Relaxed structures from a DFT study of a neutral P atom on Si's site in clean Si(001)-2×1

They can include metastable forms and reference structures, such as a clean host or a free molecule. Learned potentials proposed many of the starting structures, and made any amorphous part.

A slab (H32PSi223, net moment 1 μB), relaxed in r2SCAN+rVV10 with the first 64 atoms held:
256
Lattice="15.3748 0 0 0 15.3748 0 0 0 32.5" pbc="T T F"
H 1.133 1.922 6
H 2.711 1.922 6
H 4.977 1.922 6
H 6.554 1.922 6
H 8.82 1.922 6
H 10.398 1.922 6
H 12.664 1.922 6
H 14.242 1.922 6
H 1.133 5.766 6
H 2.711 5.766 6
H 4.977 5.766 6
H 6.554 5.766 6
H 8.82 5.766 6
H 10.398 5.766 6
H 12.664 5.766 6
H 14.242 5.766 6
H 1.133 9.609 6
H 2.711 9.609 6
H 4.977 9.609 6
H 6.554 9.609 6
H 8.82 9.609 6
H 10.398 9.609 6
H 12.664 9.609 6
H 14.242 9.609 6
H 1.133 13.453 6
H 2.711 13.453 6
H 4.977 13.453 6
H 6.554 13.453 6
H 8.82 13.453 6
H 10.398 13.453 6
H 12.664 13.453 6
H 14.242 13.453 6
Si 0 1.922 6.968
Si 3.844 1.922 6.968
Si 7.687 1.922 6.968
Si 11.531 1.922 6.968
Si 0 5.766 6.968
Si 3.844 5.766 6.968
Si 7.687 5.766 6.968
Si 11.531 5.766 6.968
Si 0 9.609 6.968
Si 3.844 9.609 6.968
Si 7.687 9.609 6.968
Si 11.531 9.609 6.968
Si 0 13.453 6.968
Si 3.844 13.453 6.968
Si 7.687 13.453 6.968
Si 11.531 13.453 6.968
Si 0 0 8.327
Si 3.844 0 8.327
Si 7.687 0 8.327
Si 11.531 0 8.327
Si 0 3.844 8.327
Si 3.844 3.844 8.327
Si 7.687 3.844 8.327
Si 11.531 3.844 8.327
Si 0 7.687 8.327
Si 3.844 7.687 8.327
Si 7.687 7.687 8.327
Si 11.531 7.687 8.327
Si 0 11.531 8.327
Si 3.844 11.531 8.327
Si 7.687 11.531 8.327
Si 11.531 11.531 8.327
Si 1.923 0.002 9.682
Si 5.765 0 9.687
Si 9.61 0 9.68
Si 13.452 0.002 9.69
Si 1.922 3.844 9.681
Si 5.766 3.843 9.687
Si 9.609 3.843 9.679
Si 13.452 3.844 9.688
Si 1.923 7.687 9.681
Si 5.766 7.688 9.687
Si 9.61 7.688 9.679
Si 13.452 7.687 9.688
Si 1.923 11.529 9.683
Si 5.765 11.531 9.687
Si 9.609 11.531 9.68
Si 13.452 11.529 9.69
Si 1.925 1.926 11.04
Si 5.765 1.922 11.048
Si 9.61 1.922 11.034
Si 1.921 5.765 11.035
Si 5.764 5.765 11.046
Si 9.611 5.765 11.032
Si 13.454 5.765 11.049
Si 1.925 9.605 11.04
Si 5.764 9.609 11.048
Si 9.61 9.609 11.034
Si 1.922 13.453 11.034
Si 5.765 13.453 11.048
Si 9.61 13.453 11.034
Si 13.454 13.453 11.048
Si 13.451 1.925 11.054
Si 13.451 9.606 11.053
Si 0.008 1.922 12.402
Si 3.841 1.926 12.409
Si 7.696 1.916 12.396
Si 11.518 1.926 12.408
Si 0.008 5.765 12.401
Si 3.837 5.765 12.4
Si 7.696 5.765 12.395
Si 11.521 5.765 12.4
Si 0.008 9.609 12.402
Si 3.841 9.605 12.409
Si 7.696 9.614 12.396
Si 11.518 9.607 12.407
Si 0.008 13.453 12.4
Si 3.835 13.453 12.399
Si 7.696 13.453 12.398
Si 11.523 13.453 12.399
Si 7.704 3.842 13.748
Si 7.696 7.688 13.75
Si 0.009 -0.001 13.759
Si 3.826 0 13.759
Si 11.517 -0.001 13.759
Si 0.016 3.844 13.759
Si 3.838 3.854 13.77
Si 11.52 3.853 13.769
Si 0.009 7.686 13.759
Si 3.831 7.677 13.769
Si 11.513 7.679 13.767
Si 0.016 11.531 13.758
Si 3.833 11.532 13.76
Si 7.704 11.533 13.757
Si 11.524 11.532 13.76
Si 7.697 15.373 13.759
Si 1.917 -0.001 15.144
Si 13.449 -0.001 15.091
Si 1.925 3.841 15.147
Si 5.788 3.835 15.099
Si 13.458 3.842 15.095
Si 1.917 7.689 15.147
Si 5.777 7.694 15.099
Si 9.59 7.698 15.149
Si 13.448 7.689 15.094
Si 1.925 11.532 15.144
Si 5.77 11.536 15.087
Si 9.614 11.536 15.141
Si 13.458 11.532 15.092
Si 5.761 15.37 15.088
Si 9.606 15.37 15.141
Si 9.597 3.833 15.15
Si 5.76 1.914 16.44
Si 13.455 1.919 16.44
Si 13.444 5.766 16.436
Si 5.758 9.617 16.439
Si 13.454 9.611 16.44
Si 5.763 13.453 16.44
Si 13.453 13.453 16.44
Si 1.92 1.919 16.515
Si 9.617 1.913 16.516
Si 1.925 5.766 16.509
Si 5.774 5.764 16.45
Si 9.601 5.766 16.518
Si 1.919 9.611 16.514
Si 9.616 9.618 16.515
Si 1.92 13.453 16.515
Si 9.611 13.453 16.517
Si 3.879 1.918 17.836
Si 7.65 1.926 17.82
Si 11.575 1.918 17.839
Si 15.336 1.92 17.838
P 7.649 5.766 17.831
Si 15.333 5.767 17.839
Si 3.878 9.614 17.836
Si 7.648 9.604 17.817
Si 11.574 9.614 17.839
Si 15.335 9.611 17.837
Si 3.88 13.452 17.834
Si 7.647 13.453 17.832
Si 11.572 13.453 17.837
Si 15.335 13.454 17.835
Si 3.885 5.765 17.853
Si 11.564 5.766 17.856
Si 7.654 0.005 19.199
Si 3.871 3.838 19.196
Si 11.574 3.837 19.198
Si 15.295 3.844 19.192
Si 7.621 3.854 19.189
Si 3.916 7.693 19.193
Si 7.66 7.677 19.187
Si 11.616 7.694 19.199
Si 15.34 7.689 19.194
Si 3.875 11.534 19.197
Si 7.609 11.525 19.197
Si 11.566 11.534 19.198
Si 15.294 11.533 19.193
Si 3.922 15.372 19.194
Si 11.61 15.372 19.199
Si 15.341 15.373 19.196
Si 1.949 -0.001 20.434
Si 1.889 3.846 20.438
Si 9.594 3.862 20.436
Si 1.945 7.687 20.438
Si 9.641 7.666 20.433
Si 1.891 11.533 20.435
Si 9.582 11.532 20.435
Si 9.636 15.372 20.438
Si 5.793 0 20.664
Si 13.483 -0.001 20.67
Si 13.432 3.845 20.672
Si 5.732 3.864 20.659
Si 5.787 7.668 20.658
Si 13.486 7.687 20.673
Si 5.737 11.531 20.664
Si 13.426 11.533 20.669
Si 1.92 1.921 21.762
Si 9.593 1.923 21.755
Si 1.92 5.767 21.769
Si 9.607 5.764 21.786
Si 1.917 9.611 21.762
Si 9.591 9.605 21.75
Si 1.923 13.454 21.767
Si 9.606 13.451 21.771
Si 5.777 1.927 22.054
Si 13.454 1.922 22.067
Si 5.765 5.766 22.08
Si 13.454 5.766 22.074
Si 5.774 9.605 22.055
Si 13.45 9.611 22.068
Si 5.769 13.453 22.066
Si 13.455 13.453 22.072
Si 3.738 1.828 23.288
Si 11.413 1.831 23.285
Si 0.113 2.025 23.303
Si 7.799 2.03 23.3
Si 0.112 5.658 23.309
Si 7.796 5.658 23.314
Si 3.729 5.875 23.306
Si 11.424 5.875 23.312
Si 3.734 9.498 23.288
Si 11.405 9.503 23.282
Si 0.109 9.711 23.304
Si 7.798 9.706 23.297
Si 0.115 13.346 23.308
Si 7.796 13.346 23.304
Si 3.738 13.561 23.299
Si 11.42 13.559 23.303
Si 0.996 -0.001 24.035
Si 8.667 0 24.028
Si 2.854 3.847 24.035
Si 10.539 3.851 24.032
Si 0.99 7.686 24.037
Si 8.673 7.684 24.039
Si 2.866 11.53 24.026
Si 10.538 11.533 24.022
Si 3.223 0.009 24.744
Si 10.888 0.013 24.731
Si 8.322 11.525 24.744
Si 0.634 3.84 24.759
Si 8.321 3.839 24.761
Si 3.213 7.694 24.756
Si 10.894 7.697 24.753
Si 0.646 11.526 24.753

A slab (H32PSi223, net moment 1 μB), relaxed in r2SCAN+rVV10 with the first 64 atoms held:
256
Lattice="15.3748 0 0 0 15.3748 0 0 0 32.5" pbc="T T F"
H 1.133 1.922 6
H 2.711 1.922 6
H 4.977 1.922 6
H 6.554 1.922 6
H 8.82 1.922 6
H 10.398 1.922 6
H 12.664 1.922 6
H 14.242 1.922 6
H 1.133 5.766 6
H 2.711 5.766 6
H 4.977 5.766 6
H 6.554 5.766 6
H 8.82 5.766 6
H 10.398 5.766 6
H 12.664 5.766 6
H 14.242 5.766 6
H 1.133 9.609 6
H 2.711 9.609 6
H 4.977 9.609 6
H 6.554 9.609 6
H 8.82 9.609 6
H 10.398 9.609 6
H 12.664 9.609 6
H 14.242 9.609 6
H 1.133 13.453 6
H 2.711 13.453 6
H 4.977 13.453 6
H 6.554 13.453 6
H 8.82 13.453 6
H 10.398 13.453 6
H 12.664 13.453 6
H 14.242 13.453 6
Si 0 1.922 6.968
Si 3.844 1.922 6.968
Si 7.687 1.922 6.968
Si 11.531 1.922 6.968
Si 0 5.766 6.968
Si 3.844 5.766 6.968
Si 7.687 5.766 6.968
Si 11.531 5.766 6.968
Si 0 9.609 6.968
Si 3.844 9.609 6.968
Si 7.687 9.609 6.968
Si 11.531 9.609 6.968
Si 0 13.453 6.968
Si 3.844 13.453 6.968
Si 7.687 13.453 6.968
Si 11.531 13.453 6.968
Si 0 0 8.327
Si 3.844 0 8.327
Si 7.687 0 8.327
Si 11.531 0 8.327
Si 0 3.844 8.327
Si 3.844 3.844 8.327
Si 7.687 3.844 8.327
Si 11.531 3.844 8.327
Si 0 7.687 8.327
Si 3.844 7.687 8.327
Si 7.687 7.687 8.327
Si 11.531 7.687 8.327
Si 0 11.531 8.327
Si 3.844 11.531 8.327
Si 7.687 11.531 8.327
Si 11.531 11.531 8.327
Si 1.923 0.002 9.683
Si 5.765 0 9.687
Si 9.609 0 9.68
Si 13.452 0.002 9.69
Si 1.923 3.844 9.681
Si 5.766 3.843 9.687
Si 9.609 3.843 9.679
Si 13.452 3.844 9.688
Si 1.922 7.687 9.681
Si 5.766 7.688 9.687
Si 9.609 7.688 9.679
Si 13.452 7.687 9.688
Si 1.923 11.529 9.682
Si 5.765 11.531 9.687
Si 9.61 11.531 9.68
Si 13.452 11.529 9.69
Si 1.924 1.926 11.04
Si 5.764 1.922 11.048
Si 9.61 1.922 11.034
Si 1.921 5.766 11.036
Si 5.764 5.766 11.046
Si 9.611 5.766 11.032
Si 13.453 5.766 11.049
Si 1.924 9.605 11.04
Si 5.764 9.609 11.048
Si 9.61 9.609 11.034
Si 1.921 13.453 11.035
Si 5.765 13.453 11.048
Si 9.61 13.453 11.034
Si 13.453 13.453 11.048
Si 13.45 1.925 11.053
Si 13.45 9.606 11.054
Si 0.008 1.922 12.402
Si 3.841 1.926 12.409
Si 7.696 1.917 12.396
Si 11.517 1.925 12.407
Si 0.008 5.765 12.401
Si 3.837 5.766 12.4
Si 7.696 5.765 12.395
Si 11.521 5.766 12.4
Si 0.008 9.609 12.402
Si 3.841 9.605 12.409
Si 7.696 9.615 12.396
Si 11.517 9.606 12.408
Si 0.008 13.453 12.4
Si 3.835 13.453 12.399
Si 7.696 13.452 12.398
Si 11.523 13.453 12.399
Si 7.697 3.842 13.75
Si 7.704 7.689 13.749
Si 0.015 -0.001 13.759
Si 3.832 0 13.76
Si 11.524 -0.001 13.76
Si 0.008 3.844 13.759
Si 3.83 3.854 13.769
Si 11.513 3.853 13.767
Si 0.015 7.686 13.759
Si 3.837 7.678 13.77
Si 11.52 7.679 13.769
Si 0.009 11.531 13.759
Si 3.826 11.532 13.759
Si 7.697 11.533 13.759
Si 11.517 11.532 13.759
Si 7.704 15.373 13.758
Si 1.924 -0.001 15.144
Si 13.458 -0.001 15.092
Si 1.917 3.842 15.147
Si 5.777 3.837 15.099
Si 9.59 3.833 15.15
Si 13.448 3.842 15.095
Si 1.924 7.69 15.147
Si 5.787 7.696 15.098
Si 13.458 7.689 15.095
Si 1.917 11.532 15.144
Si 5.761 11.536 15.088
Si 9.606 11.536 15.142
Si 13.449 11.532 15.092
Si 5.77 15.37 15.086
Si 9.614 15.369 15.142
Si 9.598 7.698 15.151
Si 5.758 1.914 16.438
Si 13.454 1.92 16.44
Si 13.444 5.765 16.437
Si 5.76 9.617 16.44
Si 13.455 9.612 16.44
Si 5.763 13.453 16.44
Si 13.453 13.452 16.44
Si 1.918 1.92 16.515
Si 9.617 1.913 16.516
Si 1.924 5.766 16.508
Si 5.775 5.767 16.45
Si 9.602 5.765 16.518
Si 1.918 9.612 16.515
Si 9.618 9.618 16.516
Si 1.919 13.453 16.515
Si 9.611 13.453 16.517
Si 3.878 1.917 17.835
Si 7.648 1.927 17.817
Si 11.575 1.918 17.84
Si 15.334 1.921 17.838
P 7.65 5.765 17.83
Si 15.333 5.765 17.839
Si 3.878 9.613 17.835
Si 7.65 9.605 17.819
Si 11.576 9.613 17.84
Si 15.335 9.611 17.839
Si 3.88 13.454 17.834
Si 7.647 13.454 17.831
Si 11.572 13.452 17.837
Si 15.335 13.452 17.836
Si 3.884 5.766 17.852
Si 11.565 5.766 17.858
Si 7.61 0.006 19.198
Si 3.915 3.838 19.193
Si 11.617 3.837 19.2
Si 15.339 3.843 19.195
Si 7.661 3.854 19.186
Si 3.87 7.693 19.194
Si 7.622 7.677 19.188
Si 11.576 7.694 19.201
Si 15.295 7.688 19.194
Si 3.921 11.534 19.194
Si 7.655 11.527 19.199
Si 11.612 11.534 19.2
Si 15.339 11.533 19.197
Si 3.875 15.373 19.197
Si 11.567 15.372 19.198
Si 15.294 15.373 19.194
Si 1.891 0 20.436
Si 9.583 -0.001 20.435
Si 1.944 3.846 20.438
Si 9.641 3.864 20.433
Si 1.89 7.686 20.439
Si 9.595 7.669 20.436
Si 1.948 11.532 20.435
Si 9.636 11.534 20.437
Si 5.737 0 20.664
Si 13.486 3.846 20.676
Si 5.787 3.861 20.656
Si 5.732 7.667 20.656
Si 13.432 7.687 20.676
Si 5.793 11.533 20.662
Si 13.483 11.53 20.673
Si 13.427 15.373 20.67
Si 1.917 1.922 21.764
Si 9.592 1.925 21.751
Si 1.922 5.766 21.767
Si 9.608 5.766 21.785
Si 1.921 9.61 21.763
Si 9.591 9.608 21.755
Si 1.924 13.453 21.766
Si 9.607 13.455 21.769
Si 5.776 9.605 22.049
Si 5.775 1.926 22.055
Si 13.45 1.92 22.068
Si 5.765 5.765 22.075
Si 13.455 5.766 22.078
Si 13.455 9.609 22.073
Si 5.77 13.453 22.066
Si 13.455 13.453 22.073
Si 0.109 1.82 23.305
Si 7.798 1.824 23.297
Si 3.735 2.034 23.288
Si 11.406 2.03 23.284
Si 3.729 5.656 23.305
Si 11.423 5.661 23.313
Si 0.116 5.873 23.31
Si 7.795 5.869 23.312
Si 0.115 9.503 23.306
Si 7.796 9.503 23.298
Si 3.739 9.706 23.287
Si 11.411 9.702 23.286
Si 3.739 13.347 23.298
Si 11.419 13.348 23.304
Si 0.116 13.556 23.307
Si 7.798 13.559 23.303
Si 2.867 0.003 24.025
Si 10.539 0 24.025
Si 0.992 3.843 24.039
Si 8.673 3.845 24.04
Si 2.865 7.686 24.041
Si 10.531 7.683 24.029
Si 0.999 11.529 24.034
Si 8.664 11.53 24.03
Si 0.648 0.003 24.749
Si 8.322 0.005 24.745
Si 3.224 11.525 24.743
Si 10.885 11.52 24.732
Si 3.215 3.839 24.756
Si 10.894 3.837 24.751
Si 0.644 7.689 24.761
Si 8.312 7.69 24.756

A slab (H32PSi223, net moment 1 μB), relaxed in r2SCAN+rVV10 with the first 64 atoms held:
256
Lattice="15.3748 0 0 0 15.3748 0 0 0 32.5" pbc="T T F"
H 1.133 1.922 6
H 2.711 1.922 6
H 4.977 1.922 6
H 6.554 1.922 6
H 8.82 1.922 6
H 10.398 1.922 6
H 12.664 1.922 6
H 14.242 1.922 6
H 1.133 5.766 6
H 2.711 5.766 6
H 4.977 5.766 6
H 6.554 5.766 6
H 8.82 5.766 6
H 10.398 5.766 6
H 12.664 5.766 6
H 14.242 5.766 6
H 1.133 9.609 6
H 2.711 9.609 6
H 4.977 9.609 6
H 6.554 9.609 6
H 8.82 9.609 6
H 10.398 9.609 6
H 12.664 9.609 6
H 14.242 9.609 6
H 1.133 13.453 6
H 2.711 13.453 6
H 4.977 13.453 6
H 6.554 13.453 6
H 8.82 13.453 6
H 10.398 13.453 6
H 12.664 13.453 6
H 14.242 13.453 6
Si 0 1.922 6.968
Si 3.844 1.922 6.968
Si 7.687 1.922 6.968
Si 11.531 1.922 6.968
Si 0 5.766 6.968
Si 3.844 5.766 6.968
Si 7.687 5.766 6.968
Si 11.531 5.766 6.968
Si 0 9.609 6.968
Si 3.844 9.609 6.968
Si 7.687 9.609 6.968
Si 11.531 9.609 6.968
Si 0 13.453 6.968
Si 3.844 13.453 6.968
Si 7.687 13.453 6.968
Si 11.531 13.453 6.968
Si 0 0 8.327
Si 3.844 0 8.327
Si 7.687 0 8.327
Si 11.531 0 8.327
Si 0 3.844 8.327
Si 3.844 3.844 8.327
Si 7.687 3.844 8.327
Si 11.531 3.844 8.327
Si 0 7.687 8.327
Si 3.844 7.687 8.327
Si 7.687 7.687 8.327
Si 11.531 7.687 8.327
Si 0 11.531 8.327
Si 3.844 11.531 8.327
Si 7.687 11.531 8.327
Si 11.531 11.531 8.327
Si 1.922 0 9.679
Si 5.766 0 9.686
Si 9.608 0 9.679
Si 13.453 0 9.687
Si 1.922 3.841 9.68
Si 5.772 3.844 9.693
Si 9.603 3.844 9.686
Si 13.453 3.841 9.687
Si 1.922 7.687 9.68
Si 5.766 7.687 9.682
Si 9.609 7.687 9.675
Si 13.453 7.687 9.687
Si 1.922 11.534 9.68
Si 5.772 11.531 9.693
Si 9.603 11.53 9.686
Si 13.453 11.534 9.687
Si 1.921 1.921 11.035
Si 9.612 1.921 11.036
Si 13.454 1.921 11.049
Si 1.918 5.765 11.031
Si 9.619 5.779 11.042
Si 13.458 5.764 11.045
Si 1.918 9.61 11.031
Si 9.619 9.596 11.041
Si 13.458 9.61 11.045
Si 1.921 13.454 11.035
Si 9.612 13.454 11.037
Si 13.454 13.454 11.049
Si 5.763 1.921 11.05
Si 5.755 5.779 11.054
Si 5.755 9.596 11.054
Si 5.763 13.454 11.05
Si 0.009 1.92 12.401
Si 3.834 1.919 12.4
Si 7.696 1.928 12.395
Si 11.525 1.919 12.4
Si 0.009 5.763 12.402
Si 3.827 5.758 12.401
Si 7.694 5.771 12.407
Si 11.532 5.758 12.401
Si 0.009 9.612 12.402
Si 3.827 9.617 12.401
Si 7.695 9.604 12.407
Si 11.532 9.617 12.401
Si 7.696 13.447 12.395
Si 0.009 13.454 12.401
Si 3.834 13.456 12.4
Si 11.525 13.456 12.401
Si 3.84 7.688 13.742
Si 11.519 7.688 13.742
Si 0.016 0 13.76
Si 3.833 0 13.762
Si 7.704 0 13.762
Si 11.524 0 13.763
Si 0.009 3.841 13.76
Si 3.823 3.839 13.76
Si 7.697 3.846 13.779
Si 11.52 3.839 13.76
Si 0.017 7.687 13.754
P 7.702 7.687 13.753
Si 0.009 11.533 13.76
Si 3.823 11.537 13.76
Si 7.697 11.528 13.779
Si 11.52 11.537 13.76
Si 1.925 0 15.146
Si 5.769 0 15.09
Si 9.614 0 15.145
Si 13.459 0 15.093
Si 1.916 3.841 15.147
Si 5.754 3.835 15.093
Si 9.612 3.835 15.147
Si 13.451 3.841 15.094
Si 1.932 7.687 15.149
Si 5.78 7.688 15.087
Si 9.605 7.687 15.137
Si 13.454 7.688 15.097
Si 1.916 11.534 15.147
Si 5.754 11.54 15.093
Si 9.612 11.54 15.147
Si 13.451 11.533 15.094
Si 5.767 1.916 16.445
Si 13.454 1.92 16.441
Si 5.784 5.756 16.435
Si 13.454 5.764 16.438
Si 5.784 9.619 16.434
Si 13.454 9.611 16.438
Si 5.767 13.459 16.446
Si 13.454 13.454 16.442
Si 1.92 1.92 16.517
Si 9.611 1.916 16.521
Si 1.92 5.765 16.513
Si 9.593 5.757 16.509
Si 1.92 9.61 16.513
Si 9.593 9.617 16.509
Si 1.92 13.455 16.517
Si 9.61 13.459 16.521
Si 3.882 1.921 17.836
Si 7.649 1.92 17.84
Si 11.572 1.921 17.837
Si 15.336 1.922 17.838
Si 3.886 5.776 17.825
Si 7.649 5.765 17.848
Si 11.568 5.777 17.826
Si 15.336 5.767 17.837
Si 3.886 9.598 17.825
Si 7.649 9.61 17.848
Si 11.568 9.598 17.826
Si 15.336 9.608 17.837
Si 3.882 13.454 17.836
Si 7.649 13.455 17.84
Si 11.572 13.454 17.837
Si 15.336 13.453 17.838
Si 3.878 0 19.197
Si 7.612 0 19.201
Si 11.566 0 19.198
Si 15.295 0 19.195
Si 3.928 3.848 19.186
Si 7.655 3.839 19.201
Si 11.604 3.849 19.185
Si 15.34 3.845 19.194
Si 3.88 7.687 19.196
Si 7.612 7.688 19.204
Si 11.564 7.688 19.197
Si 15.295 7.687 19.195
Si 3.928 11.526 19.186
Si 7.655 11.536 19.201
Si 11.604 11.526 19.186
Si 15.34 11.53 19.194
Si 1.895 0 20.433
Si 9.585 0.001 20.441
Si 1.952 3.849 20.429
Si 9.638 3.845 20.437
Si 1.895 7.687 20.433
Si 9.585 7.688 20.444
Si 1.952 11.525 20.429
Si 9.638 11.53 20.438
Si 5.738 0 20.67
Si 13.425 0 20.667
Si 5.793 3.845 20.669
Si 13.478 3.849 20.66
Si 5.737 7.688 20.672
Si 13.425 7.687 20.667
Si 5.793 11.53 20.669
Si 13.478 11.525 20.66
Si 1.928 1.924 21.759
Si 9.61 1.924 21.768
Si 1.925 5.767 21.763
Si 9.609 5.764 21.769
Si 1.925 9.607 21.764
Si 9.609 9.612 21.771
Si 1.928 13.45 21.757
Si 9.61 13.452 21.766
Si 5.766 1.923 22.069
Si 13.45 1.926 22.061
Si 5.767 5.765 22.071
Si 13.452 5.766 22.067
Si 5.766 9.61 22.072
Si 13.452 9.609 22.067
Si 13.449 13.449 22.061
Si 5.766 13.452 22.069
Si 0.11 1.82 23.287
Si 7.801 1.82 23.304
Si 3.731 2.027 23.303
Si 11.422 2.03 23.3
Si 3.73 5.664 23.304
Si 11.421 5.661 23.301
Si 0.112 5.871 23.295
Si 7.802 5.867 23.306
Si 0.111 9.501 23.295
Si 7.801 9.505 23.308
Si 3.731 9.713 23.305
Si 11.422 9.716 23.302
Si 3.73 13.349 23.301
Si 11.421 13.347 23.299
Si 0.111 13.553 23.286
Si 7.802 13.553 23.302
Si 2.853 0.001 24.035
Si 10.55 0.001 24.028
Si 0.986 3.844 24.025
Si 8.679 3.842 24.043
Si 2.852 7.689 24.04
Si 10.548 7.689 24.032
Si 0.986 11.528 24.026
Si 8.679 11.529 24.042
Si 0.627 -0.002 24.734
Si 3.203 3.845 24.749
Si 8.331 15.373 24.745
Si 10.902 3.845 24.755
Si 0.628 7.686 24.75
Si 8.329 7.686 24.752
Si 3.203 11.533 24.75
Si 10.902 11.533 24.755
